Relaxed structures from a DFT study of interstitial Li at the threading mixed (a+c) dislocation in GaN (P63mc)

They can include metastable forms and reference structures, such as a clean host or a free molecule. Learned potentials proposed many of the starting structures, and made any amorphous part.

The defect in the dipole's cell (Ga336LiN336, net moment 1 μB), relaxed in r2SCAN:
673
Lattice="19.2073 -19.3712 2.4399 18.9034 19.3712 -3.2153 0 0 10.3674" pbc="T T T"
N 21.718 9.214 -1.767
N 16.966 12.004 -1.83
N 23.352 11.992 -1.78
N 20.189 11.982 -1.734
N 15.581 14.866 -1.725
Ga 13.666 10.204 -1.559
N 18.797 14.763 -1.616
N 21.961 14.759 -1.613
Ga 28.038 7.452 -1.508
Ga 26.453 10.164 -1.368
N 20.668 17.539 -1.397
N 17.509 17.582 -1.378
Ga 16.897 10.124 -1.26
Ga 15.35 12.967 -1.276
Ga 24.915 7.422 -1.2
Ga 23.307 10.156 -1.171
Ga 24.951 12.916 -1.174
Ga 26.619 4.71 -1.133
Ga 18.548 7.354 -1.137
Ga 21.759 7.387 -1.083
Ga 20.124 10.131 -1.134
Ga 18.598 12.896 -1.092
Ga 21.794 12.905 -1.068
Ga 20.331 4.616 -0.919
Ga 23.506 4.648 -0.945
Ga 17.262 15.706 -0.933
Ga 20.415 15.675 -0.902
Ga 28.61 2.061 -0.787
Ga 25.447 1.918 -0.71
Ga 19.133 18.46 -0.667
Ga 35.341 0.966 -0.59
Ga 32.173 1.223 -0.591
Ga 19.131 1.83 -0.636
Ga 22.289 1.869 -0.649
Ga 30.313 -0.628 -0.508
Ga 24.177 -0.885 -0.36
Ga 27.301 -0.796 -0.397
N 32.602 4.811 -0.375
N 7.085 4.644 -0.28
Ga 12.851 0.547 -0.131
Ga 34.173 3.769 -0.099
N 10.36 4.584 -0.114
N 8.862 7.4 -0.073
Ga 29.119 -3.554 -0.015
Ga 9.89 0.848 0.033
Ga 6.745 0.918 0.048
Ga 3.584 0.924 0.07
N 10.524 10.218 0.079
N 12.122 7.334 0.215
Ga 16.775 -3.795 0.305
Ga 5.452 3.7 0.269
Ga 8.662 3.672 0.332
N 29.539 4.824 0.259
N 13.725 4.416 0.404
Ga 7.212 6.475 0.448
N 27.975 7.48 0.433
N 13.739 10.178 0.417
Ga 11.932 3.585 0.557
Ga 10.431 6.424 0.634
N 15.334 7.288 0.592
N 26.408 10.187 0.576
Ga 31.195 -6.197 0.674
N 12.201 -4.772 0.723
Ga 31.197 4.171 0.667
N 24.894 7.418 0.745
N 16.932 10.12 0.707
N 15.421 12.982 0.701
Ga 15.391 -6.586 0.826
N 26.593 4.691 0.81
N 18.57 7.331 0.826
N 20.127 10.132 0.823
N 23.287 10.166 0.779
N 24.907 12.949 0.774
N 10.644 -7.437 0.884
N 17.126 4.51 0.922
Ga 29.6 6.627 0.884
N 21.763 7.375 0.871
Ga 12.083 9.219 0.855
N 18.605 12.917 0.869
N 21.772 12.929 0.885
N 20.36 4.583 1.041
N 23.52 4.625 1.006
Ga 13.675 6.299 1.017
N 17.268 15.739 1.027
N 33.567 -1.603 1.092
Ga 28.019 9.281 1.063
Ga 13.736 12.032 1.078
N 20.391 15.712 1.053
N 7.558 -7.388 1.241
Ga 13.841 -4.057 1.182
N 25.499 1.888 1.248
N 28.711 2.013 1.173
Ga 15.286 9.174 1.196
Ga 12.276 -6.582 1.333
N 9.234 -4.666 1.27
Li 30.926 -3.031 1.33
N 30.442 -0.982 1.331
N 16.006 1.646 1.343
N 19.161 1.785 1.323
N 22.327 1.838 1.308
Ga 26.502 6.534 1.313
Ga 24.885 9.248 1.346
N 19.095 18.504 1.286
N 35.381 1.052 1.368
N 32.214 1.333 1.361
Ga 28.188 3.84 1.396
Ga 16.954 6.403 1.404
Ga 18.521 9.196 1.416
Ga 16.967 11.969 1.382
Ga 10.693 -9.238 1.5
N 6.181 -4.608 1.506
Ga 20.192 6.45 1.549
Ga 23.372 6.479 1.518
Ga 21.726 9.222 1.464
Ga 20.184 11.969 1.493
Ga 23.357 11.989 1.454
Ga 33.442 -3.439 1.581
N 11.207 -1.982 1.562
N 21.056 -0.96 1.638
N 24.208 -0.916 1.593
N 27.326 -0.801 1.551
Ga 15.597 3.519 1.578
Ga 18.801 14.739 1.619
Ga 21.952 14.744 1.621
Ga 15.67 14.769 1.559
N 8.073 -1.847 1.69
N 14.757 -1.361 1.696
N 17.887 -1.051 1.709
Ga 18.805 3.656 1.736
Ga 25.13 3.737 1.674
Ga 9.17 -6.502 1.783
Ga 10.836 -3.819 1.85
N 4.921 -1.829 1.776
Ga 35.215 -0.819 1.814
N 12.832 0.576 1.799
Ga 21.993 3.699 1.759
N 34.136 3.853 1.837
Ga 20.649 17.518 1.834
N 22.968 -3.708 1.905
N 26.117 -3.669 1.911
N 29.145 -3.489 1.9
Ga 32.115 -0.554 1.945
Ga 17.496 17.546 1.85
N 19.839 -3.747 1.998
N 3.611 0.948 2.025
N 6.77 0.945 2.002
N 9.905 0.888 1.984
Ga 23.966 0.955 2.02
Ga 27.169 1.058 1.968
N 23.073 -14.726 2.13
N 24.787 -6.467 2.128
Ga 7.783 -3.705 2.142
Ga 17.663 0.836 2.092
Ga 20.798 0.914 2.06
Ga 30.478 1.842 2.134
N 19.903 -14.724 2.205
N 24.824 -11.974 2.244
N 23.256 -9.233 2.242
N 21.601 -6.491 2.164
N 16.753 -3.879 2.241
Ga 14.654 0.584 2.242
Ga 33.863 1.999 2.16
N 5.476 3.724 2.227
N 21.626 -11.985 2.268
N 20.083 -9.252 2.349
N 26.474 -9.21 2.293
N 28.028 -6.415 2.261
Ga 4.661 -3.688 2.272
Ga 22.688 -1.837 2.35
Ga 25.847 -1.786 2.315
Ga 28.947 -1.662 2.282
N 8.693 3.706 2.294
N 16.783 -14.665 2.403
N 18.472 -11.974 2.435
N 18.46 -6.539 2.358
Ga 19.536 -1.88 2.42
Ga 12.879 -1.392 2.401
Ga 9.716 -0.996 2.387
N 7.232 6.491 2.407
Ga 16.381 -2.032 2.523
Ga 3.379 -0.918 2.513
Ga 6.541 -0.924 2.462
N 11.966 3.606 2.515
N 31.044 3.774 2.487
Ga 19.622 -18.449 2.558
N 16.934 -9.255 2.614
Ga 24.595 -4.589 2.617
N 10.467 6.439 2.6
Ga 21.483 -15.683 2.738
N 31.392 -6.295 2.689
Ga 21.451 -4.625 2.662
Ga 27.82 -4.508 2.696
Ga 11.569 1.71 2.713
Ga 8.396 1.826 2.729
Ga 5.228 1.856 2.723
N 15.343 -11.928 2.753
Ga 23.217 -7.378 2.815
N 15.334 -6.559 2.765
Ga 18.367 -4.684 2.842
Ga 2.065 1.853 2.756
N 29.545 6.541 2.823
N 12.124 9.206 2.829
Ga 18.343 -15.678 2.858
Ga 20.062 -12.921 2.947
Ga 23.222 -12.908 2.852
Ga 21.688 -10.157 2.928
Ga 24.865 -10.129 2.894
Ga 20.074 -7.414 2.934
Ga 26.421 -7.336 2.853
Ga 7.106 4.62 2.942
Ga 32.682 4.668 2.885
Ga 28.083 -10.103 3.015
N 13.786 -9.238 3.01
N 13.722 -3.775 2.999
N 13.738 6.305 2.995
N 27.972 9.243 3.003
N 13.752 12.06 3.05
Ga 18.547 -10.166 3.114
Ga 29.688 -7.246 3.099
Ga 10.365 4.542 3.098
Ga 8.85 7.386 3.143
Ga 16.939 -12.89 3.185
N 12.208 -11.891 3.204
Ga 16.961 -7.439 3.227
N 15.318 9.174 3.169
N 12.214 -6.525 3.272
Ga 15.31 -4.72 3.321
N 28.1 3.735 3.342
N 26.45 6.483 3.257
N 24.859 9.229 3.292
Ga 10.485 10.197 3.287
N 16.984 11.989 3.35
Ga 15.415 -10.137 3.447
N 10.637 -9.205 3.441
N 16.982 6.384 3.37
Ga 12.082 7.31 3.424
N 18.537 9.193 3.377
N 21.721 9.213 3.417
N 20.193 11.981 3.45
N 23.354 11.992 3.404
Ga 31.758 -4.516 3.463
N 33.442 -3.458 3.501
N 15.539 3.527 3.517
Ga 29.674 4.763 3.529
N 20.184 6.427 3.506
N 23.341 6.447 3.469
N 15.582 14.82 3.502
Ga 13.846 -12.777 3.601
N 25.07 3.68 3.621
Ga 13.761 4.428 3.64
Ga 13.686 10.166 3.639
N 18.785 14.765 3.579
N 21.958 14.76 3.574
Ga 13.838 -7.443 3.667
N 9.11 -6.461 3.726
N 18.765 3.625 3.695
N 21.945 3.656 3.713
Ga 28.038 7.452 3.679
N 10.74 -3.734 3.785
N 35.189 -0.776 3.764
Ga 15.3 7.296 3.805
Ga 26.454 10.163 3.817
N 20.663 17.538 3.79
N 17.493 17.571 3.808
Ga 12.267 -10.1 3.87
N 32.137 -0.572 3.874
N 27.09 0.976 3.927
Ga 16.907 10.113 3.927
Ga 15.37 12.925 3.93
Ga 12.352 -4.725 3.97
N 17.615 0.793 4.042
N 20.745 0.864 4.014
N 23.902 0.899 3.976
N 30.32 1.365 3.984
Ga 18.552 7.35 4.048
Ga 24.915 7.422 3.984
Ga 23.309 10.156 4.014
Ga 24.951 12.916 4.01
Ga 10.712 -7.414 4.129
N 7.717 -3.654 4.087
N 33.858 2.086 4.111
Ga 17.083 4.56 4.136
Ga 26.617 4.71 4.056
Ga 21.761 7.386 4.101
Ga 20.127 10.129 4.051
Ga 18.601 12.893 4.093
Ga 21.795 12.905 4.116
N 4.613 -3.647 4.222
N 28.982 -1.759 4.25
N 14.617 0.554 4.174
Ga 23.509 4.645 4.24
N 22.647 -1.889 4.305
N 25.819 -1.844 4.273
Ga 33.567 -1.674 4.339
N 12.826 -1.319 4.336
N 9.658 -0.944 4.347
Ga 20.334 4.613 4.266
Ga 17.226 15.697 4.271
Ga 20.405 15.673 4.286
N 19.488 -1.937 4.374
N 6.484 -0.877 4.417
Ga 28.591 2.066 4.399
N 19.651 -18.414 4.514
Ga 7.585 -7.385 4.482
Ga 9.266 -4.689 4.515
N 16.381 -2.112 4.473
N 3.331 -0.875 4.466
Ga 19.136 1.827 4.548
Ga 22.296 1.865 4.534
Ga 25.455 1.908 4.473
Ga 19.119 18.455 4.517
N 21.413 -4.667 4.613
N 24.602 -4.626 4.576
Ga 35.378 0.994 4.607
Ga 32.24 1.237 4.635
Ga 15.984 1.721 4.566
N 21.499 -15.657 4.691
Ga 6.178 -4.622 4.744
N 27.89 -4.558 4.678
Ga 30.339 -0.543 4.659
N 11.506 1.793 4.67
N 2.019 1.893 4.709
N 5.185 1.896 4.677
N 8.357 1.873 4.685
N 18.347 -15.636 4.807
N 23.229 -12.892 4.806
N 23.197 -7.393 4.769
N 26.426 -7.351 4.817
N 18.293 -4.744 4.786
Ga 11.156 -2.068 4.796
Ga 24.206 -0.892 4.823
Ga 27.352 -0.821 4.797
N 32.555 4.761 4.815
N 20.051 -12.902 4.895
N 21.671 -10.155 4.878
N 24.869 -10.126 4.851
N 20.027 -7.435 4.881
Ga 8.044 -1.879 4.917
Ga 14.732 -1.278 4.934
Ga 17.873 -0.991 4.931
Ga 21.044 -0.924 4.866
N 7.086 4.643 4.903
N 28.105 -10.111 4.981
Ga 4.897 -1.85 5.006
N 16.902 -12.869 5.127
N 18.507 -10.168 5.059
N 29.718 -7.292 5.07
Ga 22.98 -3.678 5.133
Ga 26.181 -3.636 5.127
Ga 12.853 0.546 5.053
Ga 34.173 3.78 5.092
N 10.361 4.583 5.069
N 8.859 7.394 5.109
N 16.889 -7.477 5.169
Ga 19.84 -3.709 5.231
Ga 9.892 0.849 5.217
Ga 6.749 0.918 5.232
Ga 18.119 -17.494 5.277
N 15.192 -4.814 5.258
N 31.364 -4.415 5.323
Ga 29.488 -3.586 5.313
Ga 3.591 0.925 5.255
N 10.515 10.198 5.257
Ga 19.96 -14.752 5.44
Ga 23.112 -14.749 5.359
N 15.349 -10.17 5.389
Ga 21.607 -6.464 5.396
Ga 24.783 -6.435 5.355
N 12.122 7.331 5.398
N 13.753 -12.864 5.542
Ga 21.658 -11.991 5.501
Ga 24.836 -11.977 5.47
Ga 23.265 -9.217 5.471
Ga 26.464 -9.194 5.515
Ga 28.011 -6.392 5.472
Ga 16.781 -3.796 5.489
Ga 5.453 3.7 5.453
Ga 8.662 3.672 5.516
N 29.557 4.79 5.461
Ga 16.858 -14.713 5.642
Ga 20.11 -9.241 5.585
N 13.761 -7.483 5.607
Ga 18.484 -6.512 5.599
N 13.728 4.415 5.59
Ga 7.21 6.472 5.631
N 27.981 7.468 5.617
N 13.725 10.188 5.611
Ga 18.521 -11.99 5.674
Ga 11.933 3.585 5.741
N 12.202 -10.14 5.809
Ga 10.43 6.422 5.818
N 15.332 7.293 5.778
N 26.41 10.183 5.761
Ga 16.978 -9.271 5.857
Ga 31.284 -6.326 5.893
N 12.202 -4.772 5.907
Ga 31.184 4.055 5.922
N 24.895 7.416 5.93
N 16.926 10.126 5.892
N 15.387 12.963 5.892
Ga 15.396 -11.98 6
Ga 15.392 -6.587 6.01
N 26.597 4.684 5.998
N 18.569 7.334 6.01
Ga 12.078 9.216 6.042
N 20.124 10.135 6.007
N 23.286 10.166 5.963
N 24.904 12.948 5.958
N 10.645 -7.439 6.068
N 17.125 4.512 6.107
Ga 29.605 6.603 6.071
N 21.763 7.375 6.055
N 18.588 12.916 6.052
N 21.764 12.929 6.069
N 20.36 4.584 6.225
N 23.521 4.623 6.19
Ga 13.675 6.3 6.201
Ga 28.02 9.273 6.246
N 17.162 15.727 6.221
N 20.353 15.708 6.239
Ga 13.842 -9.27 6.255
N 33.535 -1.65 6.277
N 28.648 1.994 6.342
Ga 13.682 12.071 6.269
Ga 12.272 -11.932 6.448
N 7.559 -7.388 6.425
Ga 13.843 -4.058 6.365
N 25.487 1.876 6.431
Ga 15.277 9.185 6.381
Ga 12.277 -6.582 6.517
N 9.235 -4.666 6.454
Ga 33.226 -3.539 6.521
N 16.005 1.647 6.527
N 19.16 1.786 6.507
N 22.323 1.836 6.492
Ga 26.503 6.528 6.498
Ga 24.884 9.247 6.529
N 19.067 18.495 6.469
N 30.313 -0.563 6.592
N 35.372 1.033 6.566
N 32.242 1.324 6.558
Ga 28.189 3.821 6.596
Ga 16.952 6.407 6.588
Ga 18.516 9.2 6.6
Ga 21.724 9.224 6.647
Ga 16.945 11.981 6.571
Ga 23.353 11.991 6.638
Ga 10.694 -9.239 6.685
N 6.18 -4.608 6.691
N 11.207 -1.983 6.745
N 27.343 -0.847 6.739
Ga 20.19 6.452 6.732
Ga 23.372 6.479 6.702
Ga 20.173 11.975 6.676
Ga 15.456 14.801 6.655
N 21.061 -0.961 6.821
N 24.217 -0.922 6.777
Ga 15.593 3.521 6.759
Ga 18.737 14.742 6.793
Ga 21.93 14.746 6.802
N 8.072 -1.847 6.874
N 14.758 -1.36 6.879
N 17.889 -1.051 6.892
Ga 18.803 3.657 6.92
Ga 21.992 3.699 6.942
Ga 25.13 3.731 6.856
Ga 9.17 -6.503 6.967
Ga 10.837 -3.819 7.034
N 4.919 -1.83 6.961
Ga 35.183 -0.85 7.006
N 12.832 0.576 6.982
N 34.144 3.859 7.024
Ga 17.459 17.536 7.029
Ga 20.63 17.516 7.014
N 22.992 -3.709 7.086
N 26.178 -3.673 7.081
Ga 32.126 -0.611 7.108
N 18.076 -17.444 7.231
N 19.848 -3.747 7.181
N 3.61 0.946 7.209
N 6.77 0.944 7.186
N 9.905 0.888 7.168
Ga 20.795 0.913 7.243
Ga 23.957 0.95 7.204
Ga 27.139 1.029 7.153
Ga 30.341 1.403 7.209
N 23.076 -14.724 7.313
N 21.604 -6.49 7.347
N 24.794 -6.467 7.312
Ga 7.782 -3.705 7.326
N 29.445 -3.584 7.263
Ga 17.662 0.836 7.275
N 19.908 -14.718 7.389
N 24.824 -11.974 7.427
N 23.257 -9.231 7.425
N 28.035 -6.434 7.432
N 16.757 -3.88 7.425
Ga 29.006 -1.684 7.447
Ga 14.653 0.584 7.426
Ga 33.852 2.007 7.358
N 5.475 3.722 7.41
N 21.627 -11.982 7.451
N 20.082 -9.251 7.532
N 26.473 -9.211 7.475
N 18.46 -6.54 7.542
Ga 4.658 -3.689 7.458
Ga 22.691 -1.839 7.532
Ga 25.85 -1.795 7.505
N 8.693 3.705 7.478
N 16.783 -14.66 7.586
N 18.47 -11.972 7.618
Ga 19.538 -1.881 7.603
Ga 12.879 -1.392 7.584
Ga 9.716 -0.996 7.571
Ga 6.54 -0.925 7.646
N 7.23 6.487 7.591
Ga 19.637 -18.443 7.744
Ga 16.383 -2.033 7.706
Ga 3.375 -0.919 7.697
N 11.966 3.606 7.698
N 31.073 3.771 7.741
N 16.928 -9.261 7.798
N 31.333 -6.332 7.842
Ga 21.462 -4.625 7.843
Ga 24.62 -4.59 7.794
Ga 27.834 -4.528 7.844
N 10.466 6.439 7.784
Ga 21.486 -15.68 7.922
N 15.328 -11.944 7.94
N 15.333 -6.56 7.948
Ga 11.569 1.71 7.897
Ga 2.062 1.849 7.94
Ga 8.396 1.825 7.913
Ga 5.227 1.855 7.907
Ga 18.349 -15.668 8.044
Ga 23.222 -12.907 8.035
Ga 23.22 -7.375 7.999
Ga 26.421 -7.338 8.041
Ga 18.372 -4.685 8.025
N 29.543 6.546 8.006
N 12.114 9.213 8.015
Ga 20.063 -12.917 8.13
Ga 21.689 -10.155 8.111
Ga 24.864 -10.13 8.077
Ga 20.075 -7.413 8.118
Ga 7.105 4.617 8.126
Ga 32.68 4.696 8.059
Ga 28.077 -10.113 8.2
N 13.783 -9.242 8.194
N 13.723 -3.776 8.182
N 13.735 6.31 8.179
N 27.971 9.244 8.186
N 13.692 12.126 8.241
Ga 18.546 -10.165 8.298
Ga 29.662 -7.28 8.291
Ga 10.365 4.543 8.282
Ga 8.847 7.382 8.327
Ga 16.937 -12.887 8.37
N 12.2 -11.899 8.386
Ga 16.96 -7.442 8.41
Ga 31.232 -4.44 8.44
N 26.45 6.484 8.441
N 15.303 9.194 8.352
N 12.213 -6.526 8.456
Ga 15.311 -4.721 8.505
N 33.101 -3.57 8.466
N 28.1 3.73 8.534
N 24.858 9.23 8.476
Ga 10.471 10.201 8.472
Ga 15.408 -10.147 8.63
N 10.637 -9.208 8.625
N 16.976 6.391 8.554
Ga 12.08 7.316 8.608
N 18.53 9.2 8.561
N 15.536 3.529 8.699
Ga 29.687 4.751 8.685
N 20.181 6.43 8.689
N 23.339 6.449 8.652
Ga 13.824 -12.812 8.781
N 25.066 3.684 8.802
Ga 13.759 4.431 8.823
Ga 13.837 -7.446 8.851
N 9.109 -6.462 8.91
N 18.762 3.628 8.878
N 21.942 3.659 8.896
N 10.739 -3.735 8.969
N 35.123 -0.829 8.95
N 32.101 -0.61 9.032
Ga 15.293 7.308 8.986
Ga 12.265 -10.109 9.055
N 27.076 0.992 9.114
N 30.282 1.287 9.147
Ga 12.352 -4.726 9.153
N 17.611 0.795 9.225
N 20.739 0.867 9.197
N 23.893 0.905 9.161
Ga 10.711 -7.417 9.313
N 7.712 -3.655 9.271
N 33.825 2.072 9.307
Ga 17.079 4.565 9.318
N 4.6 -3.648 9.407
N 28.871 -1.748 9.375
N 14.614 0.556 9.358
N 22.624 -1.888 9.485
N 25.772 -1.843 9.459
Ga 33.471 -1.773 9.486
N 12.823 -1.319 9.519
N 9.655 -0.944 9.53
N 19.478 -1.936 9.557
N 6.479 -0.878 9.601
N 19.648 -18.418 9.699
Ga 7.584 -7.387 9.666
Ga 9.263 -4.69 9.699
N 24.529 -4.638 9.747
N 16.376 -2.112 9.655
N 3.319 -0.878 9.65
Ga 15.981 1.724 9.749
N 21.386 -4.672 9.792
N 27.655 -4.623 9.779
N 21.499 -15.661 9.875
Ga 6.17 -4.622 9.927
N 11.504 1.794 9.854
N 2.009 1.889 9.893
N 5.18 1.895 9.861
N 8.354 1.873 9.869
N 18.347 -15.642 9.993
N 23.227 -12.896 9.989
N 24.86 -10.135 10.034
N 23.183 -7.401 9.952
N 26.396 -7.373 10.003
N 18.283 -4.745 9.968
Ga 11.154 -2.068 9.979
Ga 21.03 -0.921 10.049
N 20.051 -12.905 10.079
N 21.667 -10.159 10.061
N 20.021 -7.438 10.065
Ga 8.04 -1.879 10.101
Ga 14.728 -1.278 10.117
Ga 17.866 -0.989 10.115
N 18.507 -10.168 10.242
N 28.094 -10.121 10.166
Ga 4.888 -1.85 10.189
N 16.906 -12.867 10.311
N 29.667 -7.311 10.262
N 30.854 -4.442 10.262
Ga 22.941 -3.678 10.318
Ga 26.072 -3.642 10.322
N 16.887 -7.474 10.352
N 15.188 -4.814 10.441
Ga 19.825 -3.708 10.415
Ga 18.111 -17.503 10.463
Ga 23.111 -14.752 10.543
Ga 24.763 -6.441 10.537
Ga 19.959 -14.756 10.624
N 15.353 -10.161 10.57
Ga 21.598 -6.465 10.579
N 13.764 -12.838 10.718
Ga 21.657 -11.994 10.685
Ga 24.833 -11.982 10.653
Ga 23.261 -9.222 10.655
Ga 26.454 -9.205 10.698
Ga 27.968 -6.396 10.658
Ga 16.862 -14.71 10.827
Ga 20.109 -9.242 10.769
N 13.76 -7.481 10.791
Ga 18.481 -6.51 10.782
Ga 18.524 -11.989 10.858
N 12.202 -10.137 10.994
Ga 16.98 -9.267 11.039
Ga 15.403 -11.97 11.178
Ga 13.843 -9.269 11.437
Ga 12.273 -11.931 11.628
N 18.052 -17.461 12.415
